Relaxed point defects in Sr3Ba5Ca8Si8 (Pm)

Each is one defect in a periodic cell, named by the atoms that it adds and removes. Nearby atoms may have rearranged, and its site needn't be the most stable one. Unless it was free, the lattice is the bulk crystal's, which may come from another functional.

One Si vacancy (Ba10Ca16Si15Sr6, charge +2), loosely relaxed in r2SCAN+rVV10:
47
Lattice="-8.3452 0 -9.097 8.3534 0 -9.09 8.3493 -10.0099 0.0035" pbc="T T T"
Ba 8.185 -7.499 -15.228
Ba -0.123 -2.42 -15.21
Si 2.253 -5.014 -14.575
Si 2.299 -0.006 -14.569
Ca 5.368 -5.017 -14.318
Ca -2.941 -0.003 -14.292
Ca 2.954 -7.53 -12.949
Ca 2.974 -2.492 -12.94
Si -2.283 -2.487 -12.67
Si 6.031 -7.51 -12.641
Si 6.054 -2.509 -12.648
Sr 8.609 -4.999 -12.072
Sr 0.21 -5.012 -12.013
Sr 0.235 -0.012 -12.016
Sr 4.412 -0.039 -10.751
Sr 4.408 -9.983 -10.746
Ba 4.338 -5.014 -10.712
Si 1.861 -7.539 -10.093
Si 10.143 -7.508 -10.092
Si 1.853 -2.499 -10.09
Ca 7.152 -7.556 -9.866
Ca 7.153 -2.457 -9.855
Ca -1.185 -7.534 -9.804
Ca -1.203 -2.489 -9.806
Ca 9.519 -10.003 -8.453
Ca -7.177 -0.005 -8.464
Ca 1.172 -5.021 -8.421
Ca 9.628 -5.01 -8.425
Si 6.438 -9.962 -8.185
Si 6.441 -0.043 -8.174
Si -1.862 -5.008 -8.127
Ba 12.353 -7.535 -7.503
Ba -4.342 -2.481 -7.499
Ba 3.915 -7.611 -7.434
Ba 3.912 -2.401 -7.434
Ba -0.189 -2.527 -6.151
Ba 8.227 -7.59 -6.113
Si 2.358 -5.012 -5.513
Si 2.287 -0.013 -5.486
Ca -2.933 -0.013 -5.197
Ca 5.395 -5.011 -5.149
Ca 2.979 -7.519 -3.831
Ca 2.974 -2.502 -3.833
Si 6.059 -7.533 -3.561
Sr 0.216 -0.005 -2.922
Ba 4.411 -5.003 -1.626
Si 1.801 -2.52 -0.991

One Ca vacancy (Ba10Ca15Si16Sr6, charge -3, atomic moments summing to 0.3 μB), relaxed in r2SCAN+rVV10:
47
Lattice="-8.3452 0 -9.097 8.3534 0 -9.09 8.3493 -10.0099 0.0035" pbc="T T T"
Ba 8.183 -7.519 -15.21
Ba -0.322 -2.665 -15.23
Si 2.272 -5.017 -14.567
Si 2.264 -0.044 -14.535
Ca 5.359 -10.002 -14.329
Ca 5.403 -5.017 -14.301
Ca 2.947 -7.496 -12.939
Ca 2.94 -2.524 -12.94
Si 6.024 -7.527 -12.675
Si 6.026 -2.491 -12.674
Si -2.278 -2.309 -12.577
Sr 0.147 -5.014 -11.988
Sr 0.196 -0.043 -12.009
Sr 8.502 -5.006 -11.915
Sr 4.371 -9.932 -10.698
Ba 4.316 -5.018 -10.696
Sr 4.371 -0.08 -10.708
Si 1.835 -7.554 -10.069
Si 10.232 -7.595 -10.1
Si 1.84 -2.48 -10.071
Ca -1.2 -7.571 -9.777
Ca 7.189 -7.561 -9.838
Ca -1.199 -2.452 -9.774
Ca 7.19 -2.458 -9.838
Ca 9.684 -5.003 -8.505
Ca 1.232 -10.002 -8.374
Ca 1.199 -5.013 -8.42
Si 6.707 -5.007 -8.402
Ca 1.232 -0.021 -8.385
Si 6.455 -9.966 -8.151
Si -1.93 -5.002 -8.224
Si 6.452 -0.036 -8.151
Ba 12.356 -7.506 -7.539
Ba -4.34 -2.514 -7.542
Ba 4.163 -7.126 -7.28
Ba 4.121 -2.859 -7.293
Ba 8.042 -7.378 -6.141
Ba -0.17 -2.517 -6.116
Si 10.615 -9.99 -5.45
Si 2.066 -5.023 -5.358
Ca -3.001 -0.03 -5.239
Ca 2.954 -7.564 -3.844
Ca 2.965 -2.455 -3.848
Si 6.066 -7.706 -3.495
Sr 8.55 -9.973 -2.912
Ba 4.512 -5.009 -2.102
Si 1.885 -2.428 -1.018

One interstitial Si atom (Ba10Ca16Si17Sr6, charge +2), loosely relaxed in r2SCAN+rVV10:
49
Lattice="-8.3452 0 -9.097 8.3534 0 -9.09 8.3493 -10.0099 0.0035" pbc="T T T"
Ba -0.168 -2.448 -15.272
Ba 8.191 -7.501 -15.145
Si 10.717 -9.937 -14.604
Si 2.321 -4.94 -14.616
Ca 5.386 -5.012 -14.318
Ca -2.955 -0.011 -14.343
Ca 2.894 -7.528 -13.037
Ca 3.037 -2.413 -12.985
Si -2.259 -2.489 -12.66
Si 6.062 -2.464 -12.659
Si 6.004 -7.548 -12.623
Sr 0.302 -4.513 -12.055
Sr 8.598 -9.976 -11.993
Sr 8.614 -5.043 -11.993
Sr -3.884 -0.056 -10.854
Ba 4.4 -4.976 -10.821
Sr 4.403 -0.06 -10.684
Si 1.556 -7.498 -10.226
Si 10.211 -7.531 -10.102
Si 1.85 -2.443 -10.118
Ca 7.165 -7.524 -9.799
Ca 7.11 -2.549 -9.755
Ca -1.234 -2.436 -9.754
Ca -1.362 -7.512 -9.573
Ca -7.23 -0.009 -8.47
Ca 1.12 -4.976 -8.429
Ca 9.54 -4.997 -8.421
Ca 1.191 0 -8.432
Si 6.418 -9.977 -8.191
Si 6.466 -5.03 -8.164
Si -1.86 -4.946 -8.076
Si 6.434 -0.049 -8.143
Ba 3.903 -7.528 -7.669
Ba 12.299 -7.521 -7.453
Ba 3.979 -2.519 -7.52
Ba -4.364 -2.437 -7.505
Ba 8.264 -7.504 -6.191
Ba -0.179 -2.555 -6.144
Si 2.369 -5.077 -5.502
Si 2.322 -0.092 -5.509
Ca 5.476 -9.991 -5.269
Ca 5.463 -5 -5.274
Ca 3.047 -2.57 -3.893
Ca 3.027 -7.51 -3.823
Si 6.162 -7.526 -3.39
Si 8.483 -7.502 -3.05
Sr 0.278 -0.474 -2.961
Ba 4.39 -4.944 -1.571
Si 1.857 -2.508 -1.017

One interstitial Ba atom (Ba11Ca16Si16Sr6, charge +1, atomic moments summing to 0.3 μB), loosely relaxed in r2SCAN+rVV10:
49
Lattice="-8.3452 0 -9.097 8.3534 0 -9.09 8.3493 -10.0099 0.0035" pbc="T T T"
Ba 8.22 -7.548 -15.201
Ba -0.146 -2.476 -15.223
Si 2.316 -4.945 -14.521
Si 2.325 -0.019 -14.509
Ca -2.939 -0.046 -14.331
Ca 5.463 -4.914 -14.168
Ca 2.987 -7.48 -12.938
Ca 2.968 -2.461 -12.867
Si 6.033 -7.533 -12.702
Si -2.302 -2.525 -12.693
Si 6.136 -2.441 -12.688
Sr 0.246 -4.993 -11.985
Sr 0.223 -0.004 -11.969
Sr 8.599 -5.011 -11.95
Sr 4.841 -0.006 -11.253
Sr 4.316 -9.994 -10.827
Ba 4.288 -4.938 -10.62
Si 1.822 -7.526 -10.143
Si 10.152 -7.572 -9.962
Si 1.74 -2.427 -9.996
Ca 7.051 -7.475 -9.855
Ca -1.171 -7.512 -9.801
Ca -1.327 -2.517 -9.845
Ca 7.157 -2.506 -9.786
Ca 1.283 -10.004 -8.453
Ba 3.431 -0.052 -8.505
Ca 1.199 -5.046 -8.417
Ca 9.546 -4.966 -8.416
Si 6.126 -9.982 -8.315
Ca 0.551 -0.003 -8.333
Si 14.901 -9.992 -8.211
Si -1.84 -4.955 -8.112
Si 6.569 -5.04 -8.112
Ba 3.938 -7.417 -7.521
Ba -4.39 -2.487 -7.467
Ba 4.048 -3.014 -7.392
Ba 12.481 -7.1 -7.305
Ba 8.277 -7.406 -6.141
Ba -0.078 -2.627 -6.114
Si 2.246 -0.02 -5.511
Ca 5.475 -9.997 -5.425
Si 2.308 -5.086 -5.361
Ca 5.467 -5.114 -5.142
Ca 2.96 -7.581 -3.794
Ca 2.994 -2.522 -3.837
Si 6.135 -7.559 -3.595
Sr 0.284 -0.004 -2.926
Ba 4.346 -5.048 -1.664
Si 1.853 -2.502 -1.018

Si in place of one Ca atom (Ba10Ca15Si17Sr6, charge -5, atomic moments summing to 0.3 μB), loosely relaxed in r2SCAN+rVV10:
48
Lattice="-8.3452 0 -9.097 8.3534 0 -9.09 8.3493 -10.0099 0.0035" pbc="T T T"
Ba 8.253 -7.455 -15.164
Si 2.291 -5.023 -14.615
Si 10.702 -9.942 -14.498
Ca 5.389 -9.976 -14.348
Ca 5.484 -4.98 -14.345
Ca 2.964 -7.491 -12.969
Ca 2.874 -2.517 -13.008
Si 6.006 -7.484 -12.725
Si 5.957 -2.457 -12.712
Si -2.33 -2.134 -12.448
Sr 0.244 -0.005 -12.083
Sr -0.015 -5.229 -12.027
Sr 8.464 -4.956 -11.922
Ba 4.27 -4.97 -10.776
Sr 4.337 -0.043 -10.788
Sr 4.348 -9.938 -10.694
Si 10.23 -7.539 -10.162
Si 1.82 -7.58 -10.079
Si 1.873 -2.385 -10.09
Ca 7.188 -7.575 -9.927
Ca 7.17 -2.416 -9.875
Ca -1.14 -2.392 -9.794
Ca -1.145 -7.603 -9.583
Si 6.708 -5.006 -8.639
Ca 9.667 -4.953 -8.556
Ca 1.211 -4.952 -8.45
Ca 9.597 -9.971 -8.415
Ca -7.173 -0.089 -8.259
Si -1.882 -4.953 -8.227
Si 6.47 -9.947 -8.15
Si 6.415 -0.085 -8.144
Ba 12.345 -7.466 -7.567
Ba 4.104 -7.046 -7.469
Ba -4.326 -2.477 -7.528
Ba 4.052 -2.848 -7.384
Ba 8.089 -7.421 -6.235
Ba -0.197 -2.404 -6.106
Ba 7.683 -3.162 -5.968
Si 10.647 -9.978 -5.458
Si 1.862 -4.923 -5.434
Ca 5.369 -9.918 -5.231
Si 5.751 -5.977 -4.726
Ca 3.146 -7.327 -3.933
Ca 3.002 -2.479 -3.883
Si 6.171 -7.807 -3.248
Sr 8.597 -9.934 -2.855
Ba 4.509 -4.919 -1.92
Si 1.881 -2.391 -1.042

Ba in place of one Si atom (Ba11Ca16Si15Sr6, charge -4, atomic moments summing to 0.7 μB), relaxed in r2SCAN+rVV10:
48
Lattice="-8.3452 0 -9.097 8.3534 0 -9.09 8.3493 -10.0099 0.0035" pbc="T T T"
Ba 8.236 -7.501 -15.269
Ba -0.13 -2.529 -15.242
Si 2.299 -5.033 -14.541
Si 2.312 -0.029 -14.538
Ca 5.454 -9.992 -14.368
Ca 5.436 -4.939 -14.316
Ca 3.003 -7.509 -12.98
Ca 2.972 -2.535 -12.883
Si 6.086 -7.458 -12.781
Si -2.284 -2.504 -12.77
Si 6.028 -2.562 -12.521
Sr 8.543 -4.936 -12.063
Sr 8.572 -9.993 -11.981
Sr 0.239 -5.129 -12.049
Sr -4.072 -0.041 -10.944
Sr 12.721 -10.004 -10.575
Ba 4.399 -5.156 -10.65
Si 1.781 -7.486 -10.175
Si 10.229 -7.542 -10.082
Si 1.948 -2.504 -10.076
Ca -1.082 -2.554 -9.954
Ca 7.183 -7.522 -9.909
Ca -1.185 -7.524 -9.773
Ca 7.174 -2.497 -9.766
Ca -6.994 -0.008 -8.503
Ca 9.511 -5.066 -8.433
Ca 1.204 -4.986 -8.425
Ca 1.263 -0.018 -8.446
Si 6.517 -0.004 -8.162
Si -1.777 -4.999 -8.125
Si 6.526 -4.993 -8.089
Ba -2.534 -0.143 -7.929
Ba 3.914 -7.451 -7.46
Ba 12.377 -7.394 -7.495
Ba -4.534 -2.719 -7.469
Ba 4.065 -2.558 -7.453
Ba 8.159 -7.58 -6.107
Ba -0.132 -2.483 -6.095
Si 2.317 -5.024 -5.481
Si 2.402 -0.003 -5.468
Ca 5.406 -5.079 -5.191
Ca -3.051 -0.003 -4.81
Ca 2.969 -2.522 -3.901
Ca 2.962 -7.495 -3.784
Si 5.998 -7.489 -3.419
Sr 0.198 -0.004 -2.967
Ba 4.381 -4.883 -1.533
Si 1.785 -2.51 -1.094

Ba in place of one Si atom (Ba11Ca16Si15Sr6, charge -3, atomic moments summing to 0.4 μB), relaxed in r2SCAN+rVV10:
48
Lattice="-8.3452 0 -9.097 8.3534 0 -9.09 8.3493 -10.0099 0.0035" pbc="T T T"
Ba 3.747 -2.712 -16.558
Ba 8.225 -7.516 -15.278
Ba -0.156 -2.533 -15.231
Si 2.279 -5.039 -14.556
Si 2.307 -0.009 -14.534
Ca 5.447 -9.99 -14.344
Ca 5.419 -4.938 -14.319
Ca 3.015 -7.502 -12.985
Ca 2.959 -2.518 -12.894
Si 6.098 -7.459 -12.753
Si -2.277 -2.479 -12.747
Si 6.025 -2.52 -12.564
Sr 8.547 -4.938 -12.05
Sr 8.569 -9.971 -11.986
Sr 0.259 -5.143 -12.044
Sr -4.103 -0.043 -10.936
Ba 4.364 -5.09 -10.678
Sr 4.389 -0.01 -10.612
Si 1.797 -7.5 -10.173
Si 10.204 -7.541 -10.061
Si 1.96 -2.498 -10.073
Ca -1.042 -2.619 -9.989
Ca 7.155 -7.478 -9.888
Ca -1.182 -7.5 -9.761
Ca 7.146 -2.483 -9.774
Ca -7.024 -0.01 -8.498
Ca 1.222 -4.985 -8.442
Ca 9.499 -5.037 -8.447
Ca 1.33 -0.04 -8.4
Si 14.838 -9.988 -8.154
Si 6.506 -5.006 -8.092
Si -1.773 -4.943 -8.102
Ba -2.418 -0.388 -7.993
Ba 3.921 -7.505 -7.466
Ba 12.393 -7.414 -7.499
Ba 4.099 -2.558 -7.445
Ba 8.155 -7.577 -6.082
Ba -0.1 -2.535 -6.07
Si 2.322 -5.007 -5.485
Si 2.391 -0.002 -5.437
Ca 5.404 -5.062 -5.187
Ca 5.304 -9.982 -4.85
Ca 2.989 -2.515 -3.894
Ca 2.956 -7.47 -3.777
Si 6.004 -7.48 -3.424
Sr 0.186 -0.004 -2.963
Ba 4.392 -4.865 -1.521
Si 1.751 -2.498 -1.114

Sr in place of one Si atom (Ba10Ca16Si15Sr7, charge -4), relaxed in r2SCAN+rVV10:
48
Lattice="-8.3452 0 -9.097 8.3534 0 -9.09 8.3493 -10.0099 0.0035" pbc="T T T"
Ba 3.73 -2.738 -16.591
Ba 8.226 -7.476 -15.315
Ba -0.135 -2.562 -15.315
Si 2.509 -0.004 -14.698
Si 2.307 -5.043 -14.582
Ca 5.45 -9.994 -14.38
Ca 5.423 -4.981 -14.366
Ca 3.019 -7.499 -12.979
Ca 3.005 -2.501 -12.923
Si 6.09 -7.479 -12.782
Si -2.258 -2.496 -12.817
Si 6.064 -2.611 -12.618
Sr 8.658 -9.992 -12.087
Sr 0.211 -5.038 -12.06
Sr 8.545 -4.986 -12.068
Sr -4.032 -0.034 -10.96
Ba 4.395 -5.081 -10.682
Sr 12.646 -9.941 -10.44
Si 1.759 -7.451 -10.218
Si 10.171 -7.564 -10.121
Si 1.893 -2.448 -10.102
Ca -1.175 -2.495 -9.982
Ca 7.102 -7.569 -9.897
Ca -1.182 -7.517 -9.783
Ca 7.13 -2.472 -9.826
Ca 1.356 -10.001 -8.55
Ca 9.459 -5.054 -8.508
Ca 1.179 -4.941 -8.492
Ca 1.183 -0.007 -8.417
Si 14.9 -10.006 -8.161
Si -1.808 -4.98 -8.157
Si 6.519 -4.98 -8.122
Sr -2.756 -0.14 -7.586
Ba 12.338 -7.417 -7.523
Ba 3.842 -7.307 -7.514
Ba 4.033 -2.521 -7.446
Ba -0.194 -2.547 -6.155
Ba 8.203 -7.486 -6.052
Si 2.313 -4.985 -5.504
Si 2.382 -0.007 -5.494
Ca 5.42 -5.063 -5.229
Ca 5.35 -9.983 -4.559
Ca 2.98 -2.506 -3.905
Ca 2.996 -7.492 -3.845
Si 6.005 -7.417 -3.391
Sr 0.252 -0.003 -2.97
Ba 4.367 -4.918 -1.541
Si 1.729 -2.538 -1.136
